Relaxed structures from a DFT study of these cases:
- bulk polar (Pca21) Hf0.5Zr0.5O2; ordered alloy, stress-free
- bulk hcp Ru; stress-free
- a shorted capacitor of polar (Pca21) Hf0.5Zr0.5O2 (111) between Ru(0001) electrodes; 6 cation planes thick, ordered alloy, hcp Ru strained to fit the film, abrupt single-domain model

They can include metastable forms, forms that only their symmetry keeps from distorting, and reference structures, such as a clean host or a free molecule. Many lattices were held, and may come from another functional. Learned potentials proposed many of the starting structures, and made any amorphous part.

A periodic stack of film and electrode (12 Hf, 49 O, 42 Ru and 12 Zr atoms), relaxed in r2SCAN+rVV10 with its third lattice vector free:
115
Lattice="-3.4862 6.227 0 -7.2698 0 0 1.8266 1.0838 30.9858" pbc="T T T"
Zr -5.182 3.257 0.042
Zr -7.152 6.164 0.045
Hf -8.96 3.473 0.105
O -3.379 1.942 0.545
O -6.957 4.139 0.497
O -6.346 1.795 0.935
O -9.105 5.473 1.044
O -0.761 0.181 1.686
O -4.569 3.595 2.022
O -1.672 3.096 2.172
O -6.78 6.174 2.22
Hf -3.411 1.956 2.777
Zr -7.132 1.896 2.867
Zr -8.556 5.148 3.04
Hf -5.114 5.215 3.147
O -5.346 1.009 3.153
O -6.834 3.927 3.515
O -1.607 1.112 3.837
O -3.141 4.93 3.884
O -3.922 2.402 4.702
O -7.989 5.621 5.065
O -6.737 2.001 5.159
O -5.263 5.207 5.255
O -1.588 3.153 5.782
Hf -6.905 3.986 5.788
Zr -3.381 4.093 5.868
Zr -1.299 1.043 5.958
Hf -5.042 1.11 6
O -3.069 6.099 6.486
O -5.084 3.204 6.797
O -3.112 0.859 6.876
O -7.438 4.462 7.688
O -0.72 1.591 7.968
O -2.921 4.11 8.067
O -5.247 1.079 8.161
O -5.068 5.28 8.669
Hf -3.123 6.133 8.703
Zr -6.879 6.201 8.804
Zr -4.786 3.158 8.891
Hf -1.266 3.234 9.016
O -3.068 1.986 9.45
O -8.603 5.331 9.767
O -6.582 2.969 9.852
O -0.215 0.389 10.611
O -4.163 3.758 10.862
O -6.409 6.192 11.008
O -1.447 3.212 11.159
O -5.067 1.157 11.636
Hf -3.13 2.019 11.629
Zr -6.893 2.064 11.754
Zr -8.249 5.264 11.862
Hf -4.732 5.338 11.986
O -6.492 4.088 12.439
O -1.384 1.218 12.724
O -2.785 5.188 12.827
O -3.793 2.657 13.425
O -7.555 5.879 13.825
O -6.474 2.059 13.923
O -4.91 5.368 14.189
O -1.241 3.384 14.52
Hf -6.605 4.127 14.592
Zr -3.121 4.147 14.744
Hf -4.766 1.236 14.823
Zr -0.952 1.165 14.804
O -2.63 6.235 15.414
O -2.851 1.507 15.522
O -4.926 3.255 15.557
Ru -3.029 1.232 17.546
Ru -9.315 6.491 17.477
Ru -0.494 2.173 17.593
Ru -5.147 3.074 17.579
Ru -2.476 3.914 17.639
Ru -7.199 4.775 17.569
Ru -4.563 5.674 17.609
Ru -4.668 1.509 19.562
Ru -2.033 2.397 19.641
Ru -6.704 3.318 19.635
Ru -4.063 4.187 19.635
Ru -1.449 5.087 19.634
Ru -6.121 5.958 19.613
Ru -3.491 6.868 19.608
Ru -3.122 1.228 21.711
Ru -0.48 2.119 21.718
Ru -5.135 2.996 21.712
Ru -2.52 3.895 21.727
Ru -7.175 4.792 21.732
Ru -4.555 5.682 21.716
Ru -9.205 6.579 21.707
Ru -6.113 5.94 23.847
Ru -4.676 1.501 23.864
Ru -2.023 2.403 23.858
Ru -6.712 3.288 23.859
Ru -4.078 4.181 23.855
Ru -1.46 5.077 23.866
Ru -3.488 6.854 23.856
Ru -3.087 1.208 25.911
Ru -5.177 3.011 25.946
Ru -0.484 2.092 26.004
Ru -2.514 3.905 25.953
Ru -7.199 4.755 25.992
Ru -4.541 5.671 25.971
Ru -1.966 6.546 26.008
Ru -4.592 1.558 27.902
Ru -2.119 2.414 27.947
Ru -4.066 4.115 27.946
Ru -6.143 5.956 27.921
Ru -6.674 3.244 28.027
Ru -1.489 5.072 28.049
Ru -3.521 6.828 28.085
O -3.503 2.728 29.569
O -6.644 6.301 29.788
O -6.326 3.04 30.039
O -1.578 5.288 30.227
O -3.505 6.797 30.234
Hf -5.356 1.288 30.882
